Relaxed point defects in BeGeN2 (Pna21)

Each is one defect in a periodic cell, named by the atoms that it adds and removes. Nearby atoms may have rearranged, and its site needn't be the most stable one. Unless it was free, the lattice is the bulk crystal's, which may come from another functional.

One interstitial Na atom (Be32Ge32N64Na, atomic moments summing to 0.7 μB), loosely relaxed in r2SCAN:
129
Lattice="0 5.9063 -9.6753 0 -5.9063 -9.6753 -10.2882 5.9063 0" pbc="T T T"
N -2.201 2.274 -17.585
N -9.915 6.56 -17.553
N -4.666 3.742 -17.473
N -7.227 5.082 -17.472
Be -0.409 -0.747 -16.916
Ge -3.043 0.741 -16.937
Ge -5.607 2.217 -16.933
Be -8.121 3.675 -16.926
N -0.373 -0.679 -15.166
N -8.084 3.635 -15.167
N -2.932 3.639 -15.168
N -5.509 5.23 -15.169
N -3.043 0.804 -15.065
N -5.606 2.166 -15.058
N -0.486 2.144 -14.99
N -8.168 6.691 -15.024
Ge -2.118 -0.729 -14.537
Be -4.726 0.741 -14.518
Be -7.301 2.214 -14.518
Be -2.166 2.216 -14.486
Ge -9.822 3.693 -14.51
Ge -4.667 3.695 -14.519
Ge -7.236 5.159 -14.492
Be -9.873 6.649 -14.5
N -4.768 0.682 -12.762
N -7.335 2.276 -12.759
N -9.896 6.619 -12.781
N -2.132 -0.784 -12.678
N -2.203 2.281 -12.736
N -4.766 6.59 -12.742
N -7.332 8.18 -12.736
N -9.828 3.768 -12.639
N -4.668 3.757 -12.644
N -7.236 5.119 -12.63
N -2.107 5.12 -12.628
N -9.812 9.665 -12.64
Be -0.458 -0.671 -12.188
Ge -0.47 -3.68 -12.102
Be -2.982 -2.205 -12.103
Be -5.547 -0.734 -12.088
Ge -8.172 0.737 -12.112
Ge -3.038 0.742 -12.091
Ge -5.592 2.224 -12.126
Ge -0.458 2.234 -12.098
Be -8.118 3.702 -12.095
Be -2.982 3.7 -12.088
Be -5.55 5.173 -12.084
Ge -8.177 6.645 -12.092
N -0.508 -0.414 -10.52
N -8.069 3.649 -10.368
N -0.4 5.196 -10.353
N -0.493 -3.756 -10.258
N -2.941 -2.256 -10.338
N -5.506 -0.677 -10.326
N -2.947 3.643 -10.331
N -5.516 5.235 -10.325
N -8.086 9.539 -10.328
N -8.155 0.773 -10.239
N -3.079 0.824 -10.217
N -5.557 2.166 -10.249
N -0.472 2.21 -10.219
N -8.191 6.704 -10.217
N -3.046 6.71 -10.212
N -5.61 8.07 -10.211
Be -9.974 0.631 -9.76
Be -7.127 2.216 -9.768
Ge -9.98 3.993 -9.778
Be -2.142 -3.679 -9.681
Ge -4.67 -2.218 -9.673
Ge -7.235 -0.749 -9.675
Ge -2.141 -0.695 -9.681
Be -4.719 0.745 -9.675
Be -2.164 2.228 -9.676
Ge -4.669 3.707 -9.671
Ge -7.26 5.167 -9.67
Ge -2.127 5.176 -9.673
Be -4.735 6.649 -9.67
Be -9.899 6.718 -9.692
Be -7.303 8.116 -9.671
Ge -9.817 9.602 -9.667
Na -9 2.256 -8.921
N -4.75 0.673 -7.91
N -7.267 2.234 -7.874
N -2.192 2.274 -7.914
N -9.919 6.582 -7.923
N -4.775 6.585 -7.914
N -7.343 8.17 -7.911
N -2.092 -0.792 -7.804
N -4.664 3.747 -7.797
N -7.239 5.107 -7.788
N -2.102 5.118 -7.8
N -9.812 9.653 -7.794
N -9.8 3.737 -7.571
Be -2.977 -2.212 -7.257
Be -5.536 -0.747 -7.252
Ge -3.017 0.732 -7.251
Ge -0.458 2.215 -7.255
Be -2.977 3.692 -7.259
Be -5.551 5.166 -7.251
Ge -8.184 6.63 -7.259
Ge -0.502 -3.681 -7.171
Be -0.399 -0.756 -7.211
Ge -8.143 0.674 -7.193
Ge -5.557 2.208 -7.225
Be -8.094 3.713 -7.161
N -0.375 -0.659 -5.458
N -2.944 3.632 -5.508
N -5.505 5.228 -5.494
N -3.036 0.797 -5.378
N -5.59 2.159 -5.357
N -0.462 2.164 -5.381
N -8.052 3.631 -5.439
N -8.178 6.697 -5.382
Ge -2.106 -0.728 -4.823
Be -4.72 0.741 -4.822
Be -7.281 2.215 -4.808
Be -2.158 2.218 -4.839
Ge -9.815 3.693 -4.845
Ge -4.669 3.695 -4.826
Ge -7.233 5.181 -4.821
Be -9.872 6.651 -4.828
N -2.205 2.282 -3.09
N -9.908 6.593 -3.077
N -4.673 3.752 -2.955
N -7.234 5.117 -2.952
Be -0.413 -0.742 -2.437
Ge -3.032 0.748 -2.412
Ge -5.6 2.222 -2.409
Be -8.125 3.695 -2.419

One interstitial C atom (Be32CGe32N64, charge +2), loosely relaxed in r2SCAN:
129
Lattice="0 5.9063 -9.6753 0 -5.9063 -9.6753 -10.2882 5.9063 0" pbc="T T T"
N -2.204 2.243 -17.59
N -9.924 6.578 -17.594
N -4.658 3.581 -17.478
Be -0.418 -0.737 -16.915
Ge -3.036 0.71 -16.927
Ge -5.619 2.115 -16.906
Be -8.289 3.414 -16.813
N -0.374 -0.672 -15.17
N -8.097 3.642 -15.182
N -2.948 3.623 -15.167
N -5.498 5.17 -15.164
N -3.047 0.788 -15.054
N -0.467 2.165 -15.056
N -8.179 6.715 -15.058
N -5.625 2.13 -15.037
Ge -2.11 -0.74 -14.517
Be -4.736 0.723 -14.501
Be -7.303 2.207 -14.496
Be -2.154 2.208 -14.512
Ge -4.664 3.632 -14.468
Ge -9.846 3.701 -14.495
Ge -7.252 5.18 -14.521
Be -9.894 6.653 -14.499
N -7.351 2.287 -12.752
N -2.195 2.281 -12.757
N -9.924 6.594 -12.75
N -4.784 6.579 -12.759
N -4.768 0.675 -12.748
N -7.256 5.124 -12.657
N -7.363 8.195 -12.721
N -2.103 -0.804 -12.647
N -9.826 3.749 -12.635
N -4.684 3.728 -12.61
N -2.122 5.111 -12.629
N -9.823 9.666 -12.617
Ge -0.484 -3.681 -12.089
Be -2.985 -2.219 -12.087
Be -5.541 -0.761 -12.133
Be -0.417 -0.734 -12.094
Ge -3.016 0.734 -12.131
Ge -8.208 0.759 -12.119
Ge -5.622 2.201 -12.085
Ge -0.465 2.227 -12.089
Be -8.139 3.709 -12.1
Be -2.989 3.686 -12.078
Be -5.565 5.158 -12.09
Ge -8.194 6.646 -12.087
N -5.48 -0.733 -10.406
N -8.107 3.664 -10.352
N -2.937 -2.283 -10.325
N -0.376 -0.668 -10.341
N -3.007 0.792 -10.256
N -2.956 3.624 -10.321
N -5.529 5.197 -10.329
N -0.384 5.23 -10.321
N -8.067 9.573 -10.272
N -0.471 -3.742 -10.216
N -8.2 0.826 -10.234
N -5.621 2.108 -10.192
N -0.46 2.177 -10.211
N -8.191 6.715 -10.213
N -3.051 6.693 -10.214
N -5.622 8.037 -10.215
Be -4.658 0.66 -9.892
Ge -7.205 -0.671 -9.82
Be -2.16 -3.705 -9.673
Ge -4.668 -2.271 -9.684
Ge -2.101 -0.745 -9.677
Be -9.895 0.745 -9.685
Be -2.155 2.217 -9.694
Be -7.355 2.269 -9.686
Ge -9.84 3.704 -9.68
Ge -4.693 3.658 -9.674
Ge -7.263 5.186 -9.674
Ge -2.123 5.166 -9.669
Be -4.736 6.614 -9.676
Be -9.886 6.654 -9.676
Be -7.301 8.119 -9.666
Ge -9.824 9.614 -9.673
N -4.536 0.234 -8.111
N -6.808 -0.199 -7.942
N -2.206 2.281 -7.927
N -7.544 2.476 -7.922
N -4.773 6.527 -7.914
N -9.938 6.599 -7.91
N -7.354 8.184 -7.892
N -2.078 -0.821 -7.796
C -5.727 0.673 -7.804
N -4.702 3.715 -7.791
N -9.887 3.782 -7.805
N -7.266 5.147 -7.794
N -2.107 5.089 -7.793
N -9.795 9.659 -7.787
Ge -0.487 -3.671 -7.253
Ge -2.939 0.725 -7.251
Be -2.96 -2.26 -7.248
Be -0.436 -0.739 -7.249
Ge -8.248 0.912 -7.234
Ge -0.481 2.225 -7.249
Be -3.003 3.681 -7.24
Be -8.252 3.807 -7.244
Be -5.564 5.171 -7.247
Ge -8.215 6.63 -7.243
Be -5.363 -1.047 -7.124
Ge -5.874 2.455 -7.137
N -0.397 -0.669 -5.486
N -2.954 3.628 -5.495
N -8.121 3.66 -5.48
N -5.531 5.217 -5.487
N -3.066 0.794 -5.397
N -0.481 2.171 -5.381
N -8.202 6.71 -5.371
N -5.654 2.197 -5.318
Ge -2.125 -0.742 -4.823
Be -4.742 0.742 -4.836
Be -7.341 2.247 -4.777
Be -2.175 2.22 -4.828
Ge -9.85 3.705 -4.816
Ge -4.671 3.704 -4.804
Ge -7.266 5.182 -4.825
Be -9.902 6.65 -4.828
N -2.214 2.269 -3.077
N -9.94 6.594 -3.076
N -7.258 5.129 -2.951
N -4.672 3.734 -2.949
Be -0.428 -0.734 -2.41
Ge -3.05 0.734 -2.412
Ge -5.618 2.208 -2.416
Be -8.136 3.707 -2.414

One interstitial C atom (Be32CGe32N64, charge +4), loosely relaxed in r2SCAN:
129
Lattice="0 5.9063 -9.6753 0 -5.9063 -9.6753 -10.2882 5.9063 0" pbc="T T T"
N -2.152 2.292 -17.606
N -9.926 6.516 -17.606
N -4.656 3.758 -17.474
N -7.236 5.111 -17.48
Be -0.448 -0.786 -16.935
Ge -3.03 0.743 -16.937
Ge -5.592 2.239 -16.924
Be -8.128 3.685 -16.926
N -0.387 -0.671 -15.173
N -2.936 3.635 -15.179
N -5.513 5.234 -15.177
N -3.034 0.809 -15.068
N -0.447 2.164 -15.056
N -8.095 3.646 -15.146
N -5.615 2.169 -15.05
N -8.192 6.697 -15.033
Ge -2.129 -0.732 -14.522
Be -4.715 0.75 -14.518
Be -7.294 2.223 -14.519
Be -2.171 2.219 -14.506
Ge -9.852 3.7 -14.543
Ge -4.668 3.696 -14.523
Ge -7.228 5.179 -14.51
Be -9.888 6.639 -14.48
N -4.767 0.667 -12.766
N -2.201 2.273 -12.757
N -4.795 6.582 -12.757
N -7.344 2.257 -12.718
N -9.924 6.588 -12.745
N -7.351 8.161 -12.744
N -2.111 -0.798 -12.649
N -9.823 3.731 -12.62
N -4.675 3.758 -12.649
N -7.268 5.087 -12.622
N -2.11 5.116 -12.641
N -9.828 9.651 -12.63
Be -8.141 3.674 -12.488
Ge -0.502 -3.74 -12.174
Be -2.993 -2.216 -12.103
Be -5.543 -0.746 -12.08
Be -0.447 -0.711 -12.147
Ge -8.203 0.702 -12.114
Ge -3.035 0.736 -12.108
Ge -5.57 2.214 -12.146
Ge -0.477 2.221 -12.084
Be -2.98 3.694 -12.101
Be -5.561 5.161 -12.101
Ge -8.194 6.635 -12.093
N -0.412 -0.617 -10.354
N -0.486 -3.793 -10.284
N -2.938 -2.273 -10.334
N -5.512 -0.69 -10.327
N -5.572 2.147 -10.262
N -2.944 3.635 -10.342
N -5.525 5.218 -10.333
N -0.378 5.217 -10.339
N -8.098 9.518 -10.332
N -8.178 0.758 -10.238
N -3.055 0.809 -10.23
N -0.471 2.157 -10.21
N -8.204 6.669 -10.206
N -3.049 6.7 -10.226
N -5.621 8.059 -10.211
Be -7.164 2.027 -9.962
Ge -9.997 3.706 -9.915
N -8.072 3.517 -9.81
Be -2.183 -3.704 -9.696
Ge -4.677 -2.23 -9.674
Ge -7.243 -0.779 -9.69
Ge -2.166 -0.71 -9.683
Be -9.879 0.697 -9.702
Be -4.722 0.724 -9.7
Be -2.166 2.22 -9.682
Ge -4.665 3.689 -9.699
Ge -2.115 5.174 -9.686
Be -9.885 6.673 -9.656
Be -4.714 6.666 -9.672
Be -7.301 8.133 -9.668
Ge -9.832 9.591 -9.676
Ge -7.178 5.285 -9.582
C -8.324 3.025 -8.535
N -9.535 3.399 -8.012
N -4.796 0.691 -7.931
N -7.43 2.239 -7.896
N -2.222 2.28 -7.92
N -9.917 6.594 -7.895
N -4.757 6.611 -7.915
N -7.334 8.207 -7.909
N -2.088 -0.776 -7.805
N -4.713 3.77 -7.823
N -2.116 5.114 -7.809
N -9.817 9.646 -7.794
N -7.212 5.217 -7.72
Be -5.547 -0.744 -7.254
Ge -3.055 0.751 -7.253
Ge -0.495 2.25 -7.258
Be -2.987 3.707 -7.255
Ge -0.477 -3.822 -7.217
Be -2.969 -2.209 -7.248
Be -0.564 -0.471 -7.16
Ge -8.255 0.597 -7.187
Ge -5.529 2.235 -7.244
Be -5.51 5.22 -7.214
Ge -8.191 6.734 -7.202
Be -7.989 4.002 -6.961
N -0.381 -0.682 -5.515
N -2.961 3.636 -5.509
N -5.507 5.237 -5.482
N -3.055 0.795 -5.389
N -5.642 2.173 -5.401
N -0.48 2.161 -5.381
N -8.084 3.681 -5.418
N -8.189 6.723 -5.343
Ge -2.13 -0.733 -4.827
Be -4.741 0.735 -4.834
Be -7.308 2.214 -4.81
Be -2.19 2.218 -4.848
Ge -9.843 3.7 -4.807
Ge -4.681 3.697 -4.823
Ge -7.214 5.227 -4.776
Be -9.877 6.651 -4.836
N -2.23 2.268 -3.099
N -9.925 6.555 -3.098
N -4.686 3.739 -2.958
N -7.24 5.106 -2.932
Be -0.431 -0.756 -2.416
Ge -3.061 0.728 -2.426
Ge -5.614 2.214 -2.41
Be -8.134 3.675 -2.413

One interstitial C atom (Be32CGe32N64), loosely relaxed in r2SCAN:
129
Lattice="0 5.9063 -9.6753 0 -5.9063 -9.6753 -10.2882 5.9063 0" pbc="T T T"
N -2.181 2.274 -17.59
N -9.947 6.629 -17.596
N -4.484 3.685 -17.449
N -6.752 4.346 -17.326
Be -0.404 -0.719 -16.925
Ge -3.036 0.751 -16.932
Ge -5.609 2.246 -16.947
Be -8.158 3.469 -16.828
N -0.372 -0.659 -15.164
N -3.036 0.813 -15.055
N -5.609 2.183 -15.068
N -0.459 2.173 -15.051
N -8.112 3.632 -15.135
N -2.917 3.643 -15.147
N -5.462 5.247 -15.115
N -8.189 6.732 -14.995
Ge -2.111 -0.715 -14.51
Be -4.73 0.759 -14.523
Be -7.288 2.229 -14.522
Be -2.148 2.227 -14.499
Ge -9.842 3.707 -14.493
Ge -4.654 3.681 -14.488
Ge -7.234 5.178 -14.53
Be -9.883 6.662 -14.48
N -4.765 0.706 -12.762
N -7.327 2.323 -12.789
N -2.194 2.289 -12.741
N -7.242 5.135 -12.652
N -9.92 6.608 -12.735
N -4.77 6.617 -12.73
N -7.335 8.202 -12.744
N -2.106 -0.774 -12.635
N -9.828 3.768 -12.627
N -4.666 3.757 -12.618
N -2.106 5.133 -12.624
N -9.825 9.674 -12.642
Ge -8.214 0.81 -12.194
Ge -0.482 -3.661 -12.09
Be -2.991 -2.191 -12.086
Be -5.529 -0.717 -12.116
Be -0.417 -0.717 -12.082
Ge -3.036 0.754 -12.087
Ge -5.61 2.233 -12.092
Ge -0.463 2.241 -12.08
Be -8.125 3.726 -12.104
Be -2.979 3.709 -12.079
Be -5.552 5.187 -12.091
Ge -8.175 6.659 -12.097
N -5.497 -0.654 -10.37
N -8.246 0.912 -10.352
N -8.092 9.55 -10.368
N -2.956 -2.248 -10.334
N -0.377 -0.658 -10.329
N -8.091 3.672 -10.347
N -2.941 3.651 -10.323
N -5.513 5.242 -10.329
N -0.366 5.247 -10.328
N -0.488 -3.712 -10.221
N -3.039 0.815 -10.212
N -5.616 2.171 -10.214
N -0.463 2.184 -10.206
N -8.186 6.716 -10.225
N -3.037 6.717 -10.208
N -5.612 8.093 -10.192
Ge -7.297 -0.625 -9.931
Be -2.169 -3.665 -9.67
Ge -2.111 -0.722 -9.671
Be -4.734 0.745 -9.675
Be -9.888 0.784 -9.7
Be -2.156 2.233 -9.67
Be -7.321 2.252 -9.704
Ge -9.823 3.712 -9.68
Ge -4.679 3.703 -9.672
Ge -7.249 5.194 -9.678
Ge -2.101 5.189 -9.669
Be -9.876 6.66 -9.671
Be -4.729 6.664 -9.661
Be -7.309 8.133 -9.661
Ge -9.808 9.618 -9.673
Ge -4.69 -2.183 -9.639
C -7.389 -0.554 -8.054
N -4.76 0.656 -7.895
N -7.339 2.318 -7.927
N -2.19 2.291 -7.912
N -9.924 6.583 -7.908
N -4.768 6.59 -7.908
N -7.366 8.038 -7.904
N -2.085 -0.778 -7.794
N -4.669 3.739 -7.797
N -9.813 3.764 -7.801
N -7.236 5.08 -7.803
N -2.097 5.123 -7.793
N -9.784 9.66 -7.789
Ge -0.475 -3.658 -7.252
Be -0.419 -0.728 -7.258
Ge -3.012 0.752 -7.251
Ge -5.608 2.211 -7.254
Ge -0.456 2.227 -7.258
Be -8.116 3.704 -7.262
Be -2.979 3.705 -7.253
Be -5.547 5.172 -7.256
Be -2.903 -2.232 -7.24
Ge -8.257 0.874 -7.184
Ge -8.198 6.56 -7.234
Be -5.292 -0.823 -7.136
N -0.374 -0.669 -5.5
N -8.084 3.641 -5.492
N -2.94 3.649 -5.495
N -5.511 5.236 -5.495
N -3.029 0.81 -5.375
N -5.609 2.166 -5.379
N -0.473 2.178 -5.386
N -8.191 6.692 -5.364
Ge -2.1 -0.719 -4.821
Be -4.714 0.761 -4.806
Be -7.291 2.233 -4.81
Be -2.161 2.231 -4.833
Ge -9.821 3.705 -4.838
Ge -4.675 3.697 -4.841
Ge -7.241 5.173 -4.833
Be -9.898 6.658 -4.846
N -2.211 2.296 -3.074
N -9.957 6.614 -3.11
N -4.677 3.766 -2.971
N -7.258 5.15 -2.96
Be -0.415 -0.719 -2.417
Ge -3.037 0.757 -2.405
Ge -5.605 2.248 -2.394
Be -8.141 3.699 -2.434

One interstitial C atom (Be32CGe32N64, charge -2), loosely relaxed in r2SCAN:
129
Lattice="0 5.9063 -9.6753 0 -5.9063 -9.6753 -10.2882 5.9063 0" pbc="T T T"
N -2.306 2.151 -17.564
N -9.926 6.572 -17.606
N -4.709 3.747 -17.499
N -7.269 5.107 -17.496
Ge -5.632 2.224 -16.952
Be -0.35 -0.727 -16.94
Ge -3.191 0.448 -16.905
Be -8.135 3.686 -16.948
N -0.304 -0.653 -15.161
N -8.091 3.637 -15.183
N -2.966 3.615 -15.184
N -5.525 5.236 -15.193
N -0.5 2.13 -15.067
N -5.634 2.178 -15.074
N -8.175 6.716 -15.073
N -3.064 0.739 -15.037
Be -4.784 0.736 -14.508
Be -7.328 2.212 -14.528
Be -2.198 2.182 -14.539
Ge -9.822 3.68 -14.51
Ge -4.701 3.695 -14.533
Ge -7.26 5.181 -14.538
Be -9.852 6.653 -14.515
Ge -2.021 -0.705 -14.431
N -4.787 0.693 -12.759
N -7.374 2.273 -12.772
N -2.218 2.265 -12.766
N -4.781 6.596 -12.791
N -7.347 8.192 -12.783
N -4.699 3.751 -12.662
N -7.277 5.115 -12.668
N -2.12 5.095 -12.657
N -9.916 6.591 -12.749
N -9.84 9.64 -12.663
N -2.083 -0.756 -12.567
N -9.841 3.737 -12.631
Be -5.553 -0.758 -12.16
Ge -0.476 -3.703 -12.068
Be -3.008 -2.215 -12.139
Be -0.411 -0.735 -12.061
Ge -8.199 0.732 -12.1
Ge -3.064 0.747 -12.077
Ge -5.637 2.221 -12.116
Ge -0.484 2.215 -12.103
Be -8.151 3.695 -12.1
Be -2.998 3.686 -12.109
Be -5.592 5.192 -12.134
Ge -8.173 6.66 -12.108
N -5.534 -0.687 -10.368
N -2.957 3.629 -10.365
N -0.373 5.211 -10.369
N -5.572 5.254 -10.429
N -8.107 9.534 -10.351
N -2.964 -2.29 -10.341
N -0.39 -0.692 -10.316
N -5.655 2.153 -10.265
N -8.12 3.637 -10.342
N -5.63 8.083 -10.294
N -0.489 -3.763 -10.2
N -8.211 0.785 -10.234
N -3.063 0.798 -10.205
N -0.491 2.157 -10.227
N -8.21 6.707 -10.238
N -3.07 6.659 -10.224
Ge -4.703 -2.225 -9.703
Ge -7.265 -0.738 -9.699
Ge -2.138 -0.748 -9.678
Be -9.892 0.723 -9.676
Be -4.761 0.741 -9.689
Be -7.339 2.211 -9.693
Be -2.192 2.226 -9.665
Ge -9.848 3.674 -9.655
Ge -4.725 3.71 -9.718
Ge -2.101 5.146 -9.681
Ge -7.272 5.178 -9.683
Be -9.9 6.641 -9.684
Be -4.789 6.645 -9.724
Be -7.315 8.118 -9.708
Ge -9.836 9.587 -9.683
Be -2.217 -3.74 -9.64
N -7.451 2.241 -7.951
N -4.89 6.605 -7.986
N -4.803 0.643 -7.938
N -2.191 2.262 -7.904
C -5.04 3.822 -7.9
N -9.969 6.577 -7.93
N -7.374 8.187 -7.932
N -2.146 -0.812 -7.803
N -9.903 3.707 -7.79
N -7.42 5.149 -7.823
N -1.913 5.114 -7.843
N -9.808 9.627 -7.805
Ge -0.565 -3.751 -7.277
Be -3.023 -2.282 -7.276
Be -0.458 -0.762 -7.264
Be -5.569 -0.746 -7.28
Ge -8.217 0.725 -7.271
Ge -3.075 0.741 -7.264
Ge -5.704 2.194 -7.316
Be -8.194 3.683 -7.27
Be -5.777 5.256 -7.264
Ge -8.252 6.674 -7.258
Ge -0.467 2.196 -7.247
Be -2.599 3.708 -7.058
N -4.058 4.211 -6.98
N -0.395 -0.694 -5.503
N -8.125 3.63 -5.513
N -5.651 5.332 -5.479
N -3.034 0.793 -5.389
N -0.418 2.122 -5.375
N -5.606 2.172 -5.429
N -8.238 6.715 -5.381
N -2.631 3.597 -5.294
Ge -4.565 3.772 -5.167
Ge -2.132 -0.749 -4.857
Be -4.737 0.777 -4.868
Be -7.28 2.236 -4.869
Ge -9.855 3.661 -4.867
Be -2.08 2.174 -4.759
Ge -7.314 5.173 -4.828
Be -9.881 6.635 -4.837
N -4.651 3.785 -3.094
N -9.932 6.578 -3.077
N -2.196 2.229 -3.03
N -7.286 5.106 -2.957
Ge -5.579 2.282 -2.521
Be -0.422 -0.753 -2.438
Ge -3.062 0.707 -2.418
Be -8.145 3.687 -2.434

One interstitial C atom (Be32CGe32N64, charge -1, atomic moments summing to 0.6 μB), loosely relaxed in r2SCAN:
129
Lattice="0 5.9063 -9.6753 0 -5.9063 -9.6753 -10.2882 5.9063 0" pbc="T T T"
C -7.519 5.323 -17.657
N -2.225 2.3 -17.598
N -10.034 6.669 -17.611
N -4.562 3.715 -17.492
Be -0.415 -0.711 -16.926
Ge -3.053 0.759 -16.937
Ge -5.62 2.276 -16.932
Be -8.133 3.547 -16.809
N -6.847 4.689 -16.693
N -0.376 -0.67 -15.168
N -2.891 3.623 -15.157
N -3.037 0.815 -15.059
N -5.606 2.184 -15.054
N -0.461 2.176 -15.06
N -8.172 3.518 -15.073
N -8.197 6.734 -15.085
N -5.288 5.249 -15.015
Ge -7.186 5.134 -14.779
Ge -2.11 -0.715 -14.518
Be -4.733 0.755 -14.524
Be -7.313 2.202 -14.485
Be -2.131 2.223 -14.502
Ge -9.861 3.69 -14.475
Be -9.861 6.654 -14.52
Ge -4.613 3.662 -14.448
N -4.761 0.693 -12.762
N -7.325 2.278 -12.751
N -7.225 5.109 -12.753
N -9.91 6.597 -12.761
N -7.334 8.185 -12.776
N -2.182 2.281 -12.74
N -4.753 6.62 -12.717
N -9.821 9.668 -12.652
N -2.105 -0.777 -12.642
N -4.646 3.723 -12.584
N -9.84 3.767 -12.61
N -2.102 5.125 -12.628
Ge -8.149 6.61 -12.164
Ge -0.472 -3.67 -12.09
Be -2.98 -2.197 -12.099
Be -5.536 -0.73 -12.117
Be -0.414 -0.718 -12.089
Ge -3.032 0.749 -12.089
Ge -8.194 0.76 -12.132
Ge -5.606 2.212 -12.073
Ge -0.443 2.227 -12.089
Be -8.107 3.727 -12.148
Be -2.968 3.696 -12.065
Be -5.566 5.172 -12.137
N -5.491 -0.67 -10.376
N -8.088 3.661 -10.364
N -8.095 9.523 -10.401
N -2.936 -2.252 -10.347
N -0.376 -0.655 -10.333
N -8.214 0.841 -10.281
N -2.936 3.648 -10.316
N -5.515 5.236 -10.344
N -0.367 5.236 -10.33
N -8.177 6.704 -10.266
N -0.479 -3.717 -10.224
N -3.039 0.811 -10.214
N -5.612 2.16 -10.201
N -0.459 2.181 -10.214
N -3.031 6.714 -10.203
N -5.607 8.089 -10.217
Ge -7.267 -0.709 -9.804
Be -2.162 -3.669 -9.673
Ge -4.668 -2.195 -9.678
Ge -2.106 -0.717 -9.671
Be -4.738 0.733 -9.661
Be -9.899 0.771 -9.688
Be -7.313 2.241 -9.696
Be -2.151 2.231 -9.671
Ge -9.817 3.713 -9.691
Ge -4.68 3.7 -9.675
Ge -7.25 5.191 -9.694
Ge -2.099 5.184 -9.663
Be -9.864 6.666 -9.689
Be -4.737 6.66 -9.67
Be -7.311 8.124 -9.705
Ge -9.796 9.611 -9.665
N -4.765 0.662 -7.89
N -2.198 2.293 -7.917
N -7.352 2.377 -7.94
N -9.914 6.608 -7.918
N -4.786 6.61 -7.91
N -7.353 8.142 -7.942
N -2.095 -0.771 -7.793
N -4.679 3.745 -7.8
N -9.827 3.783 -7.811
N -7.246 5.13 -7.815
N -2.115 5.129 -7.792
N -9.813 9.662 -7.785
Ge -0.517 -3.623 -7.256
Be -2.952 -2.217 -7.253
Be -0.409 -0.709 -7.263
Ge -8.316 0.915 -7.283
Ge -5.626 2.21 -7.261
Be -8.12 3.743 -7.268
Be -2.989 3.708 -7.255
Be -5.558 5.183 -7.265
Ge -8.18 6.634 -7.258
Ge -3.023 0.765 -7.245
Ge -0.468 2.236 -7.248
Be -5.276 -0.815 -7.08
N -0.365 -0.668 -5.502
N -8.083 3.643 -5.507
N -2.941 3.649 -5.497
N -5.512 5.235 -5.503
N -2.997 0.825 -5.372
N -5.601 2.159 -5.385
N -0.493 2.163 -5.376
N -8.184 6.686 -5.383
Ge -4.677 3.694 -4.852
Ge -2.095 -0.721 -4.83
Be -4.666 0.763 -4.778
Be -7.298 2.206 -4.848
Be -2.151 2.225 -4.834
Ge -9.817 3.702 -4.846
Ge -7.245 5.172 -4.845
Be -9.885 6.659 -4.844
N -2.202 2.288 -3.073
N -9.932 6.604 -3.092
N -4.671 3.759 -2.978
N -7.249 5.125 -2.973
Be -0.41 -0.729 -2.418
Ge -3.027 0.752 -2.4
Ge -5.61 2.239 -2.417
Be -8.135 3.681 -2.448
